Relaxed structures from a DFT study of these cases:
- MoF6 adsorbed on a full inhibitor layer of acetylacetone (enol) (bound by Hacac → C5H7O2* + ½ H2; 3.4 per nm²) on bare TiN(100)
- the reaction MoF6 → MoF5* + F* at a full inhibitor layer of acetylacetone (enol) (bound by Hacac → C5H7O2* + ½ H2; 3.4 per nm²) on bare TiN(100)
- the reaction [C5H7O2]* + MoF6 → F* + [C5H7O2]MoF5* at a full inhibitor layer of acetylacetone (enol) (bound by Hacac → C5H7O2* + ½ H2; 3.4 per nm²) on bare TiN(100)
- MoF6 adsorbed on a full inhibitor layer of acetylacetone (enol) (bound by Hacac → C5H7O2* + ½ H2; 3.4 per nm²), less one molecule per cell, on bare TiN(100)
- the reaction MoF6 → MoF5* + F* at a full inhibitor layer of acetylacetone (enol) (bound by Hacac → C5H7O2* + ½ H2; 3.4 per nm²), less one molecule per cell, on bare TiN(100)

They can include metastable forms and reference structures, such as a clean host or a free molecule. Learned potentials proposed many of the starting structures, and made any amorphous part.

A slab (C30F6H42MoN80O12Ti80), relaxed in r2SCAN+rVV10 with the first 80 atoms held:
251
Lattice="13.3585 0 0 0 13.3585 0 0 0 27.5" pbc="T T F"
N 0 0 6
N 6.679 0 6
Ti 4.676 0.668 6
Ti 11.355 0.668 6
N 2.672 1.336 6
N 9.351 1.336 6
Ti 0.668 2.004 6
Ti 7.347 2.004 6
N 5.343 2.672 6
N 12.023 2.672 6
Ti 3.34 3.34 6
Ti 10.019 3.34 6
N 1.336 4.008 6
N 8.015 4.008 6
Ti 6.011 4.676 6
Ti 12.691 4.676 6
N 4.008 5.343 6
N 10.687 5.343 6
Ti 2.004 6.011 6
Ti 8.683 6.011 6
N 0 6.679 6
N 6.679 6.679 6
Ti 4.676 7.347 6
Ti 11.355 7.347 6
N 2.672 8.015 6
N 9.351 8.015 6
Ti 0.668 8.683 6
Ti 7.347 8.683 6
N 5.343 9.351 6
N 12.023 9.351 6
Ti 3.34 10.019 6
Ti 10.019 10.019 6
N 1.336 10.687 6
N 8.015 10.687 6
Ti 6.011 11.355 6
Ti 12.691 11.355 6
N 4.008 12.023 6
N 10.687 12.023 6
Ti 2.004 12.691 6
Ti 8.683 12.691 6
Ti 0 0 8.112
Ti 6.679 0 8.112
N 4.676 0.668 8.112
N 11.355 0.668 8.112
Ti 2.672 1.336 8.112
Ti 9.351 1.336 8.112
N 0.668 2.004 8.112
N 7.347 2.004 8.112
Ti 5.343 2.672 8.112
Ti 12.023 2.672 8.112
N 3.34 3.34 8.112
N 10.019 3.34 8.112
Ti 1.336 4.008 8.112
Ti 8.015 4.008 8.112
N 6.011 4.676 8.112
N 12.691 4.676 8.112
Ti 4.008 5.343 8.112
Ti 10.687 5.343 8.112
N 2.004 6.011 8.112
N 8.683 6.011 8.112
Ti 0 6.679 8.112
Ti 6.679 6.679 8.112
N 4.676 7.347 8.112
N 11.355 7.347 8.112
Ti 2.672 8.015 8.112
Ti 9.351 8.015 8.112
N 0.668 8.683 8.112
N 7.347 8.683 8.112
Ti 5.343 9.351 8.112
Ti 12.023 9.351 8.112
N 3.34 10.019 8.112
N 10.019 10.019 8.112
Ti 1.336 10.687 8.112
Ti 8.015 10.687 8.112
N 6.011 11.355 8.112
N 12.691 11.355 8.112
Ti 4.008 12.023 8.112
Ti 10.687 12.023 8.112
N 2.004 12.691 8.112
N 8.683 12.691 8.112
N -0.001 0.005 10.241
N 6.678 0.003 10.238
Ti 4.637 0.658 10.218
Ti 11.315 0.656 10.218
Ti 0.707 2.006 10.227
Ti 7.383 2.001 10.223
N 5.346 2.672 10.235
N 12.024 2.671 10.237
Ti 3.312 3.334 10.228
Ti 9.997 3.364 10.225
Ti 6.045 4.692 10.214
Ti 12.7 4.696 10.224
N 4.008 5.34 10.238
Ti 1.983 6.017 10.224
Ti 8.686 6.017 10.23
Ti 11.34 7.328 10.234
Ti 4.665 7.354 10.23
Ti 0.694 8.665 10.227
Ti 7.375 8.664 10.223
N 12.022 9.344 10.245
N 5.344 9.351 10.239
Ti 3.312 10.035 10.224
Ti 9.995 10.036 10.227
Ti 6.017 11.35 10.229
Ti 12.697 11.353 10.231
Ti 2.027 12.683 10.227
Ti 8.706 12.677 10.221
N 2.673 1.333 10.27
N 9.353 1.339 10.266
N 1.33 4.011 10.262
N 8.014 4.012 10.257
N 10.688 5.342 10.263
N 6.677 6.685 10.262
N 13.351 6.685 10.265
N 2.676 8.015 10.264
N 9.358 8.017 10.268
N 1.329 10.686 10.262
N 8.009 10.685 10.261
N 4.015 12.016 10.26
N 10.695 12.017 10.26
Ti 5.342 2.672 12.205
Ti 12.02 2.674 12.201
Ti 4.007 5.351 12.217
Ti 5.344 9.351 12.219
Ti 12.026 9.357 12.219
Ti 0.001 13.353 12.217
Ti 6.678 13.353 12.213
N 4.705 0.673 12.32
N 11.383 0.676 12.319
N 0.657 1.992 12.342
N 7.336 1.996 12.331
N 10.028 3.335 12.314
N 5.983 4.671 12.299
N 12.675 4.662 12.29
N 2.021 6.007 12.297
N 8.687 6.017 12.281
N 4.673 7.345 12.33
N 11.353 7.358 12.321
N 0.653 8.685 12.299
N 7.331 8.688 12.293
N 3.351 10.012 12.296
N 10.033 10.016 12.298
N 6.013 11.355 12.32
N 12.692 11.355 12.325
N 1.992 12.695 12.305
N 8.671 12.697 12.294
Ti 2.683 1.327 12.441
Ti 9.35 1.327 12.429
N 3.359 3.35 12.353
Ti 1.354 3.99 12.407
Ti 8.017 4.002 12.386
Ti 0.009 6.669 12.416
Ti 6.675 6.68 12.411
Ti 2.675 8.021 12.434
Ti 9.348 8.025 12.445
Ti 1.336 10.685 12.426
Ti 8.012 10.69 12.424
Ti 4.007 12.021 12.413
Ti 10.687 12.026 12.417
Ti 10.683 5.349 12.484
O 7.756 4.169 14.337
F 10.654 5.301 14.302
O 2.857 1.242 14.419
O 9.503 1.245 14.382
O 1.167 4.108 14.362
O 6.615 6.741 14.379
O 13.341 6.654 14.38
O 2.61 8.058 14.385
O 9.253 8.086 14.389
O 1.337 10.667 14.364
O 8.008 10.693 14.354
O 4.044 11.985 14.368
O 10.72 12.013 14.373
H 5.686 2.171 14.799
H 12.494 2.151 15.002
H 7.36 1.854 15.233
C 6.825 3.93 15.17
C 0.308 3.898 15.284
H 0.818 1.815 15.361
C 10.105 1.327 15.506
C 6.509 2.495 15.456
H 10.457 3.428 15.549
C 12.897 6.245 15.497
C 6.128 6.294 15.468
C 3.443 1.276 15.553
C 13.347 2.471 15.614
C 2.286 8.134 15.612
C 8.922 8.159 15.616
C 1.427 10.501 15.62
C 8.096 10.54 15.614
C 4.304 12.28 15.575
C 10.956 12.329 15.58
H 3.453 3.404 15.668
C 6.099 4.94 15.818
H 11.495 7.805 15.77
H 3.128 6.191 15.945
H 4.838 7.932 15.891
H 5.494 10.541 15.925
C 13 4.922 15.952
H 9.693 6.191 15.957
H 12.133 10.589 15.972
H 0.398 12.339 16.007
H 7.06 12.377 15.998
C 4.128 0.197 16.128
C 10.774 0.256 16.112
C 10.04 2.65 16.199
C 1.787 9.292 16.229
C 8.444 9.331 16.227
C 3.33 2.551 16.34
H 8.998 2.941 16.336
C 5.596 7.335 16.402
C 12.259 7.289 16.354
C 4.747 11.143 16.445
H 6.15 2.347 16.472
C 2.488 6.908 16.458
C 9.089 6.935 16.469
C 11.386 11.206 16.475
C 1.155 11.707 16.473
C 7.829 11.752 16.454
H 2.066 12.306 16.547
H 8.729 12.368 16.507
H 1.533 6.415 16.647
H 6.412 8.022 16.642
H 13.02 8.032 16.608
H 3.885 10.491 16.617
H 13.036 2.345 16.651
H 5.537 4.655 16.699
H 8.118 6.481 16.68
H 10.52 10.561 16.652
H 2.326 2.632 16.764
H 12.425 4.661 16.83
H 4.495 0.348 17.137
H 11.103 0.413 17.132
H 4.047 2.596 17.157
H 10.54 2.644 17.165
H 5.195 6.91 17.318
H 11.829 6.88 17.265
H 1.704 9.256 17.309
H 8.358 9.301 17.307
H 2.912 7.163 17.429
H 9.519 7.193 17.437
H 5.134 11.478 17.405
H 11.764 11.555 17.433
H 0.849 11.436 17.483
H 7.547 11.498 17.474
F 7.855 1.029 18.034
F 8.089 4.207 18.389
F 5.904 2.717 18.647
Mo 7.784 2.536 19.113
F 9.656 2.341 19.491
F 7.342 2.327 20.878

A slab (C30F6H42MoN80O12Ti80, net moment 1.8 μB), relaxed in r2SCAN+rVV10 with the first 80 atoms held:
251
Lattice="13.3585 0 0 0 13.3585 0 0 0 27.5" pbc="T T F"
N 0 0 6
N 6.679 0 6
Ti 4.676 0.668 6
Ti 11.355 0.668 6
N 2.672 1.336 6
N 9.351 1.336 6
Ti 0.668 2.004 6
Ti 7.347 2.004 6
N 5.343 2.672 6
N 12.023 2.672 6
Ti 3.34 3.34 6
Ti 10.019 3.34 6
N 1.336 4.008 6
N 8.015 4.008 6
Ti 6.011 4.676 6
Ti 12.691 4.676 6
N 4.008 5.343 6
N 10.687 5.343 6
Ti 2.004 6.011 6
Ti 8.683 6.011 6
N 0 6.679 6
N 6.679 6.679 6
Ti 4.676 7.347 6
Ti 11.355 7.347 6
N 2.672 8.015 6
N 9.351 8.015 6
Ti 0.668 8.683 6
Ti 7.347 8.683 6
N 5.343 9.351 6
N 12.023 9.351 6
Ti 3.34 10.019 6
Ti 10.019 10.019 6
N 1.336 10.687 6
N 8.015 10.687 6
Ti 6.011 11.355 6
Ti 12.691 11.355 6
N 4.008 12.023 6
N 10.687 12.023 6
Ti 2.004 12.691 6
Ti 8.683 12.691 6
Ti 0 0 8.112
Ti 6.679 0 8.112
N 4.676 0.668 8.112
N 11.355 0.668 8.112
Ti 2.672 1.336 8.112
Ti 9.351 1.336 8.112
N 0.668 2.004 8.112
N 7.347 2.004 8.112
Ti 5.343 2.672 8.112
Ti 12.023 2.672 8.112
N 3.34 3.34 8.112
N 10.019 3.34 8.112
Ti 1.336 4.008 8.112
Ti 8.015 4.008 8.112
N 6.011 4.676 8.112
N 12.691 4.676 8.112
Ti 4.008 5.343 8.112
Ti 10.687 5.343 8.112
N 2.004 6.011 8.112
N 8.683 6.011 8.112
Ti 0 6.679 8.112
Ti 6.679 6.679 8.112
N 4.676 7.347 8.112
N 11.355 7.347 8.112
Ti 2.672 8.015 8.112
Ti 9.351 8.015 8.112
N 0.668 8.683 8.112
N 7.347 8.683 8.112
Ti 5.343 9.351 8.112
Ti 12.023 9.351 8.112
N 3.34 10.019 8.112
N 10.019 10.019 8.112
Ti 1.336 10.687 8.112
Ti 8.015 10.687 8.112
N 6.011 11.355 8.112
N 12.691 11.355 8.112
Ti 4.008 12.023 8.112
Ti 10.687 12.023 8.112
N 2.004 12.691 8.112
N 8.683 12.691 8.112
N -0.001 0.005 10.24
N 6.678 0.002 10.238
Ti 4.637 0.658 10.218
Ti 11.315 0.656 10.217
Ti 0.707 2.006 10.227
Ti 7.383 2.002 10.222
N 5.346 2.672 10.235
N 12.024 2.671 10.237
Ti 3.313 3.334 10.228
Ti 9.997 3.364 10.224
Ti 6.044 4.692 10.213
Ti 12.7 4.696 10.223
N 4.008 5.34 10.238
Ti 1.982 6.017 10.224
Ti 8.686 6.017 10.229
Ti 11.34 7.328 10.233
Ti 4.665 7.354 10.229
Ti 0.694 8.665 10.227
Ti 7.375 8.664 10.222
N 12.022 9.345 10.245
N 5.344 9.351 10.239
Ti 3.312 10.035 10.224
Ti 9.995 10.036 10.226
Ti 6.017 11.35 10.229
Ti 12.697 11.353 10.23
Ti 2.027 12.683 10.227
Ti 8.706 12.677 10.221
N 2.673 1.333 10.271
N 9.354 1.339 10.266
N 1.331 4.01 10.262
N 8.014 4.012 10.257
N 10.688 5.342 10.261
N 6.677 6.685 10.262
N 13.35 6.685 10.266
N 2.676 8.015 10.265
N 9.358 8.017 10.269
N 1.329 10.686 10.262
N 8.009 10.685 10.261
N 4.015 12.017 10.261
N 10.695 12.017 10.261
Ti 5.342 2.672 12.207
Ti 12.02 2.674 12.201
Ti 4.007 5.351 12.217
Ti 5.344 9.351 12.219
Ti 12.026 9.357 12.219
Ti 0.001 13.353 12.217
Ti 6.678 13.353 12.213
N 4.705 0.673 12.319
N 11.383 0.676 12.317
N 0.657 1.992 12.34
N 7.337 1.996 12.328
N 10.028 3.336 12.313
N 5.983 4.672 12.296
N 12.674 4.662 12.289
N 2.02 6.007 12.297
N 8.687 6.017 12.279
N 4.672 7.345 12.329
N 11.353 7.358 12.319
N 0.653 8.685 12.299
N 7.331 8.688 12.29
N 3.352 10.012 12.296
N 10.033 10.016 12.297
N 6.013 11.355 12.32
N 12.692 11.355 12.325
N 1.992 12.695 12.303
N 8.671 12.696 12.293
Ti 2.683 1.327 12.445
Ti 9.35 1.328 12.433
N 3.358 3.35 12.352
Ti 1.354 3.99 12.409
Ti 8.017 4.002 12.388
Ti 0.008 6.669 12.418
Ti 6.675 6.681 12.415
Ti 2.674 8.021 12.436
Ti 9.348 8.024 12.447
Ti 1.336 10.685 12.427
Ti 8.012 10.689 12.426
Ti 4.007 12.021 12.418
Ti 10.688 12.025 12.421
Ti 10.682 5.349 12.484
O 7.754 4.173 14.332
F 10.654 5.303 14.299
O 2.853 1.242 14.416
O 9.501 1.243 14.377
O 1.161 4.104 14.359
O 6.618 6.743 14.376
O 13.341 6.651 14.379
O 2.609 8.059 14.385
O 9.254 8.077 14.388
O 1.337 10.666 14.363
O 8.011 10.68 14.351
O 4.04 11.991 14.369
O 10.718 12.017 14.373
H 5.653 2.188 14.77
H 12.487 2.151 14.995
H 7.329 1.85 15.197
C 6.812 3.929 15.153
C 0.302 3.894 15.282
H 0.811 1.812 15.362
C 6.484 2.497 15.425
C 10.095 1.33 15.507
H 10.463 3.424 15.549
C 12.895 6.242 15.496
C 6.123 6.292 15.463
C 3.437 1.282 15.553
C 13.34 2.468 15.611
C 2.282 8.134 15.612
C 8.918 8.147 15.615
C 1.425 10.502 15.619
C 8.096 10.529 15.612
C 4.302 12.288 15.576
C 10.948 12.334 15.583
H 3.409 3.408 15.667
C 6.086 4.938 15.803
H 11.49 7.799 15.766
C 12.996 4.919 15.95
H 3.118 6.189 15.944
H 4.835 7.931 15.89
H 5.485 10.544 15.927
H 9.68 6.175 15.954
H 12.122 10.59 15.974
H 0.395 12.338 16.003
H 7.063 12.368 15.991
C 4.126 0.205 16.128
C 10.761 0.258 16.116
C 10.029 2.652 16.194
C 1.783 9.292 16.228
C 8.44 9.319 16.226
C 3.317 2.553 16.341
H 8.987 2.951 16.313
H 6.128 2.348 16.443
C 5.592 7.33 16.398
C 12.254 7.285 16.352
C 4.744 11.153 16.448
C 7.828 11.739 16.448
C 2.484 6.909 16.458
C 9.082 6.923 16.467
C 11.378 11.211 16.478
C 1.151 11.707 16.471
H 2.062 12.307 16.545
H 8.727 12.356 16.504
H 13.023 2.343 16.646
H 6.408 8.014 16.643
H 13.013 8.03 16.607
H 3.88 10.507 16.627
H 5.53 4.646 16.686
H 1.528 6.42 16.653
H 8.112 6.474 16.688
H 10.51 10.569 16.658
H 2.32 2.612 16.786
H 12.419 4.658 16.828
H 4.499 0.362 17.134
H 11.076 0.415 17.14
H 4.048 2.608 17.146
H 10.505 2.643 17.172
H 5.19 6.901 17.312
H 11.823 6.875 17.261
H 1.698 9.256 17.308
H 8.351 9.289 17.305
H 2.912 7.164 17.427
H 9.519 7.18 17.433
H 5.137 11.49 17.405
H 11.757 11.561 17.435
H 0.844 11.437 17.48
H 7.545 11.491 17.469
F 7.798 0.967 17.904
F 8.009 4.157 18.292
F 5.807 2.64 18.519
Mo 7.716 2.466 19.02
F 9.616 2.268 19.383
F 7.253 2.261 20.791

A slab (C25F6H35MoN80O10Ti80), relaxed in r2SCAN+rVV10 with the first 80 atoms held:
237
Lattice="13.3585 0 0 0 13.3585 0 0 0 27.5" pbc="T T F"
N 0 0 6
N 6.679 0 6
Ti 4.676 0.668 6
Ti 11.355 0.668 6
N 2.672 1.336 6
N 9.351 1.336 6
Ti 0.668 2.004 6
Ti 7.347 2.004 6
N 5.343 2.672 6
N 12.023 2.672 6
Ti 3.34 3.34 6
Ti 10.019 3.34 6
N 1.336 4.008 6
N 8.015 4.008 6
Ti 6.011 4.676 6
Ti 12.691 4.676 6
N 4.008 5.343 6
N 10.687 5.343 6
Ti 2.004 6.011 6
Ti 8.683 6.011 6
N 0 6.679 6
N 6.679 6.679 6
Ti 4.676 7.347 6
Ti 11.355 7.347 6
N 2.672 8.015 6
N 9.351 8.015 6
Ti 0.668 8.683 6
Ti 7.347 8.683 6
N 5.343 9.351 6
N 12.023 9.351 6
Ti 3.34 10.019 6
Ti 10.019 10.019 6
N 1.336 10.687 6
N 8.015 10.687 6
Ti 6.011 11.355 6
Ti 12.691 11.355 6
N 4.008 12.023 6
N 10.687 12.023 6
Ti 2.004 12.691 6
Ti 8.683 12.691 6
Ti 0 0 8.112
Ti 6.679 0 8.112
N 4.676 0.668 8.112
N 11.355 0.668 8.112
Ti 2.672 1.336 8.112
Ti 9.351 1.336 8.112
N 0.668 2.004 8.112
N 7.347 2.004 8.112
Ti 5.343 2.672 8.112
Ti 12.023 2.672 8.112
N 3.34 3.34 8.112
N 10.019 3.34 8.112
Ti 1.336 4.008 8.112
Ti 8.015 4.008 8.112
N 6.011 4.676 8.112
N 12.691 4.676 8.112
Ti 4.008 5.343 8.112
Ti 10.687 5.343 8.112
N 2.004 6.011 8.112
N 8.683 6.011 8.112
Ti 0 6.679 8.112
Ti 6.679 6.679 8.112
N 4.676 7.347 8.112
N 11.355 7.347 8.112
Ti 2.672 8.015 8.112
Ti 9.351 8.015 8.112
N 0.668 8.683 8.112
N 7.347 8.683 8.112
Ti 5.343 9.351 8.112
Ti 12.023 9.351 8.112
N 3.34 10.019 8.112
N 10.019 10.019 8.112
Ti 1.336 10.687 8.112
Ti 8.015 10.687 8.112
N 6.011 11.355 8.112
N 12.691 11.355 8.112
Ti 4.008 12.023 8.112
Ti 10.687 12.023 8.112
N 2.004 12.691 8.112
N 8.683 12.691 8.112
N 0 0.002 10.236
Ti 4.644 0.661 10.225
Ti 11.319 0.653 10.216
Ti 0.701 2.009 10.222
Ti 7.382 2.007 10.223
N 5.343 2.672 10.236
N 12.024 2.67 10.23
Ti 3.31 3.337 10.231
Ti 9.993 3.327 10.218
Ti 6.036 4.686 10.222
Ti 12.722 4.688 10.21
N 4.007 5.348 10.249
N 10.689 5.339 10.234
Ti 1.984 6.024 10.234
Ti 8.665 6.011 10.211
Ti 11.361 7.352 10.218
N 9.352 8.013 10.248
Ti 0.703 8.672 10.229
Ti 7.345 8.668 10.222
N 12.027 9.351 10.235
Ti 9.999 10.035 10.212
Ti 6 11.33 10.235
Ti 12.693 11.349 10.222
Ti 2.031 12.683 10.22
Ti 8.704 12.684 10.226
N 6.678 13.355 10.245
N 2.673 1.336 10.264
N 9.352 1.329 10.267
N 1.335 4.015 10.262
N 8.016 4.008 10.251
N 6.668 6.683 10.255
N 13.354 6.688 10.259
Ti 4.662 7.374 10.251
N 2.677 8.018 10.283
N 5.341 9.348 10.276
Ti 3.338 10.027 10.252
N 1.338 10.688 10.262
N 8.007 10.686 10.259
N 4.016 12.018 10.273
N 10.692 12.016 10.257
Ti 6.684 -0.001 12.215
Ti 5.342 2.681 12.213
Ti 12.017 2.672 12.2
Ti 10.682 5.347 12.212
Ti 4 5.351 12.233
Ti 12.023 9.352 12.216
Ti 13.353 13.355 12.207
N 4.7 0.687 12.325
N 11.384 0.671 12.314
N 0.649 1.999 12.325
N 7.339 1.993 12.33
N 10.041 3.347 12.337
N 5.999 4.671 12.317
N 12.659 4.672 12.287
N 2.009 6.012 12.323
N 8.698 6.005 12.293
N 11.334 7.349 12.325
Ti 9.362 8.006 12.337
N 0.646 8.693 12.302
N 7.353 8.666 12.257
N 3.355 10.017 12.331
N 10.031 10.006 12.293
N 6.019 11.366 12.322
N 12.691 11.356 12.312
N 1.993 12.706 12.287
N 8.666 12.68 12.321
Ti 2.662 1.342 12.417
Ti 9.37 1.32 12.436
N 3.352 3.358 12.36
Ti 1.328 4.008 12.393
Ti 8.041 3.992 12.37
Ti 6.69 6.646 12.356
Ti 13.354 6.676 12.397
N 4.667 7.331 12.359
Ti 5.352 9.334 12.397
Ti 1.336 10.705 12.418
Ti 8.021 10.682 12.358
Ti 4.013 12.035 12.438
Ti 10.688 12.01 12.415
Ti 2.65 8.026 12.481
F 9.134 8.057 14.306
F 7.912 10.376 14.322
O 1.346 10.789 14.333
O 10.691 11.987 14.344
O 9.533 1.24 14.414
O 2.676 1.35 14.409
O 0.985 4.148 14.379
O 7.939 4.083 14.36
O 13.168 6.729 14.382
O 2.426 8.086 14.445
F 5.754 9.21 14.374
O 4.034 12.193 14.382
O 6.68 6.789 14.508
H 12.133 2.115 14.784
H 5.715 1.987 14.87
C 6.896 3.777 15.025
H 7.453 1.699 15.053
H 0.492 1.805 15.092
C 13.321 3.885 15.093
C 5.924 6.088 15.316
C 12.479 6.226 15.326
C 6.631 2.336 15.362
C 13.009 2.436 15.367
Mo 7.497 8.653 15.442
C 5.964 4.706 15.477
H 10.793 7.509 15.509
H 6.306 11.56 15.548
C 4.47 12.612 15.503
C 9.926 1.161 15.625
C 3.22 1.426 15.558
C 12.471 4.856 15.633
C 1.962 8.214 15.622
C 1.37 10.652 15.596
C 10.821 12.179 15.592
H 2.912 3.531 15.728
H 4.54 7.674 15.676
H 12.149 10.538 15.838
H 9.745 3.281 15.859
H 2 6.086 15.914
H 0.282 12.451 15.971
C 4.057 0.451 16.101
H 5.193 4.307 16.122
C 11.638 7.175 16.118
C 10.501 0.032 16.216
C 4.944 6.796 16.174
C 1.585 9.428 16.222
C 5.455 11.754 16.205
H 12.228 8.065 16.348
H 2 12.533 16.333
H 6.433 2.22 16.43
H 12.726 2.277 16.408
C 2.932 2.655 16.375
H 11.75 4.526 16.37
H 4.158 6.102 16.445
H 5.015 10.775 16.397
C 11.339 11.025 16.385
C 1.118 11.892 16.398
C 9.731 2.386 16.48
C 1.846 6.993 16.495
F 8.036 7.232 16.546
F 8.728 9.618 16.503
H 10.525 10.301 16.483
H 1.938 2.574 16.826
F 6.265 9.122 16.814
H 8.755 2.347 16.97
H 11.243 6.735 17.032
H 0.861 6.962 16.961
H 4.469 0.659 17.079
H 5.428 7.136 17.093
H 5.803 12.183 17.142
H 3.654 2.78 17.181
H 10.716 0.103 17.275
H 10.483 2.447 17.267
H 2.569 7.05 17.311
H 1.408 9.391 17.29
H 11.676 11.318 17.377
H 0.92 11.674 17.446

A slab (C25F6H35MoN80O10Ti80), relaxed in r2SCAN+rVV10 with the first 80 atoms held:
237
Lattice="13.3585 0 0 0 13.3585 0 0 0 27.5" pbc="T T F"
N 0 0 6
N 6.679 0 6
Ti 4.676 0.668 6
Ti 11.355 0.668 6
N 2.672 1.336 6
N 9.351 1.336 6
Ti 0.668 2.004 6
Ti 7.347 2.004 6
N 5.343 2.672 6
N 12.023 2.672 6
Ti 3.34 3.34 6
Ti 10.019 3.34 6
N 1.336 4.008 6
N 8.015 4.008 6
Ti 6.011 4.676 6
Ti 12.691 4.676 6
N 4.008 5.343 6
N 10.687 5.343 6
Ti 2.004 6.011 6
Ti 8.683 6.011 6
N 0 6.679 6
N 6.679 6.679 6
Ti 4.676 7.347 6
Ti 11.355 7.347 6
N 2.672 8.015 6
N 9.351 8.015 6
Ti 0.668 8.683 6
Ti 7.347 8.683 6
N 5.343 9.351 6
N 12.023 9.351 6
Ti 3.34 10.019 6
Ti 10.019 10.019 6
N 1.336 10.687 6
N 8.015 10.687 6
Ti 6.011 11.355 6
Ti 12.691 11.355 6
N 4.008 12.023 6
N 10.687 12.023 6
Ti 2.004 12.691 6
Ti 8.683 12.691 6
Ti 0 0 8.112
Ti 6.679 0 8.112
N 4.676 0.668 8.112
N 11.355 0.668 8.112
Ti 2.672 1.336 8.112
Ti 9.351 1.336 8.112
N 0.668 2.004 8.112
N 7.347 2.004 8.112
Ti 5.343 2.672 8.112
Ti 12.023 2.672 8.112
N 3.34 3.34 8.112
N 10.019 3.34 8.112
Ti 1.336 4.008 8.112
Ti 8.015 4.008 8.112
N 6.011 4.676 8.112
N 12.691 4.676 8.112
Ti 4.008 5.343 8.112
Ti 10.687 5.343 8.112
N 2.004 6.011 8.112
N 8.683 6.011 8.112
Ti 0 6.679 8.112
Ti 6.679 6.679 8.112
N 4.676 7.347 8.112
N 11.355 7.347 8.112
Ti 2.672 8.015 8.112
Ti 9.351 8.015 8.112
N 0.668 8.683 8.112
N 7.347 8.683 8.112
Ti 5.343 9.351 8.112
Ti 12.023 9.351 8.112
N 3.34 10.019 8.112
N 10.019 10.019 8.112
Ti 1.336 10.687 8.112
Ti 8.015 10.687 8.112
N 6.011 11.355 8.112
N 12.691 11.355 8.112
Ti 4.008 12.023 8.112
Ti 10.687 12.023 8.112
N 2.004 12.691 8.112
N 8.683 12.691 8.112
N 0 0.002 10.235
Ti 4.642 0.659 10.227
Ti 11.319 0.654 10.217
Ti 0.701 2.009 10.222
Ti 7.381 2.009 10.224
N 5.342 2.672 10.237
N 12.023 2.67 10.229
Ti 3.309 3.336 10.234
Ti 9.993 3.327 10.219
Ti 6.035 4.686 10.22
Ti 12.722 4.688 10.21
N 4.007 5.346 10.249
N 10.688 5.339 10.234
Ti 1.985 6.024 10.234
Ti 8.664 6.01 10.212
Ti 11.362 7.35 10.219
N 9.353 8.013 10.249
Ti 0.704 8.672 10.229
Ti 7.344 8.667 10.221
N 12.027 9.351 10.234
Ti 10.001 10.035 10.212
Ti 6.001 11.331 10.232
Ti 12.695 11.348 10.222
Ti 2.029 12.684 10.22
Ti 8.705 12.687 10.225
N 6.678 13.357 10.243
N 2.673 1.336 10.267
N 9.352 1.33 10.267
N 1.336 4.015 10.263
N 8.015 4.009 10.252
N 6.667 6.683 10.255
N 13.355 6.688 10.258
Ti 4.662 7.373 10.251
N 2.678 8.018 10.282
N 5.341 9.348 10.275
Ti 3.338 10.029 10.253
N 1.338 10.687 10.263
N 8.008 10.686 10.256
N 4.015 12.018 10.272
N 10.693 12.017 10.256
Ti 6.686 0 12.213
Ti 5.34 2.68 12.215
Ti 12.015 2.672 12.2
Ti 3.999 5.349 12.233
Ti 10.682 5.347 12.213
Ti 12.022 9.353 12.216
Ti 13.351 13.352 12.207
N 4.699 0.688 12.33
N 11.383 0.671 12.315
N 0.648 1.999 12.322
N 7.339 1.995 12.333
N 10.039 3.347 12.341
N 5.998 4.672 12.313
N 12.659 4.674 12.284
N 2.009 6.01 12.322
N 8.697 6.007 12.294
N 11.334 7.349 12.324
Ti 9.361 8.003 12.34
N 0.648 8.692 12.3
N 7.354 8.666 12.255
N 3.357 10.017 12.336
N 10.033 10.006 12.293
Ti 8.026 10.681 12.35
N 6.021 11.367 12.317
N 12.693 11.355 12.315
N 1.992 12.703 12.287
N 8.666 12.681 12.321
Ti 2.66 1.341 12.423
Ti 9.368 1.321 12.436
N 3.351 3.355 12.368
Ti 1.328 4.007 12.392
Ti 8.041 3.994 12.371
Ti 6.687 6.649 12.354
Ti 13.356 6.676 12.394
N 4.668 7.33 12.359
Ti 5.352 9.338 12.395
Ti 1.338 10.702 12.421
Ti 4.015 12.034 12.429
Ti 10.687 12.012 12.413
Ti 2.656 8.025 12.478
F 9.114 8.045 14.307
F 7.931 10.38 14.309
O 1.357 10.77 14.338
O 10.693 11.987 14.344
O 9.521 1.238 14.419
O 2.622 1.338 14.422
O 7.916 4.119 14.361
O 0.961 4.162 14.379
O 13.169 6.751 14.38
O 2.439 8.064 14.438
F 5.759 9.231 14.368
O 4.056 12.214 14.386
O 6.669 6.812 14.519
H 12.061 2.154 14.747
H 5.691 2.015 14.889
H 7.436 1.736 15.031
H 0.421 1.815 15.042
C 6.869 3.808 15.017
C 13.281 3.904 15.071
H 6.522 11.893 15.188
C 12.947 2.456 15.325
C 5.916 6.12 15.333
C 12.458 6.25 15.311
C 6.617 2.366 15.358
Mo 7.495 8.68 15.445
C 4.581 12.712 15.431
C 5.928 4.733 15.464
H 10.85 7.633 15.456
C 9.905 1.153 15.632
C 3.166 1.415 15.571
C 12.428 4.878 15.605
C 1.975 8.185 15.616
C 1.398 10.626 15.601
C 10.832 12.182 15.59
H 2.805 3.507 15.789
H 4.558 7.718 15.753
H 12.183 10.557 15.82
H 9.63 3.262 15.885
H 2.054 6.057 15.9
C 5.79 12.051 15.985
H 0.37 12.459 15.985
C 4.076 0.491 16.081
H 5.152 4.329 16.102
C 11.625 7.207 16.1
C 10.494 0.028 16.219
C 4.984 6.841 16.234
C 1.602 9.397 16.221
H 11.689 4.547 16.324
H 5.542 11.049 16.34
H 6.446 2.251 16.43
H 12.666 2.289 16.366
C 2.825 2.614 16.414
H 12.255 8.04 16.422
C 11.378 11.039 16.379
C 1.183 11.866 16.412
H 2.09 12.474 16.358
C 9.687 2.365 16.5
C 1.861 6.958 16.48
F 8.766 9.618 16.48
H 10.576 10.306 16.499
H 4.209 6.154 16.554
F 7.98 7.267 16.588
H 1.82 2.5 16.829
F 6.268 9.241 16.792
H 6.243 12.617 16.797
H 0.862 6.898 16.912
H 4.528 0.734 17.033
H 8.74 2.272 17.039
H 11.141 6.747 16.959
H 5.519 7.184 17.123
H 3.52 2.735 17.244
H 10.706 0.097 17.278
H 10.471 2.461 17.252
H 2.553 7.029 17.32
H 1.435 9.359 17.29
H 11.733 11.342 17.363
H 0.973 11.645 17.457
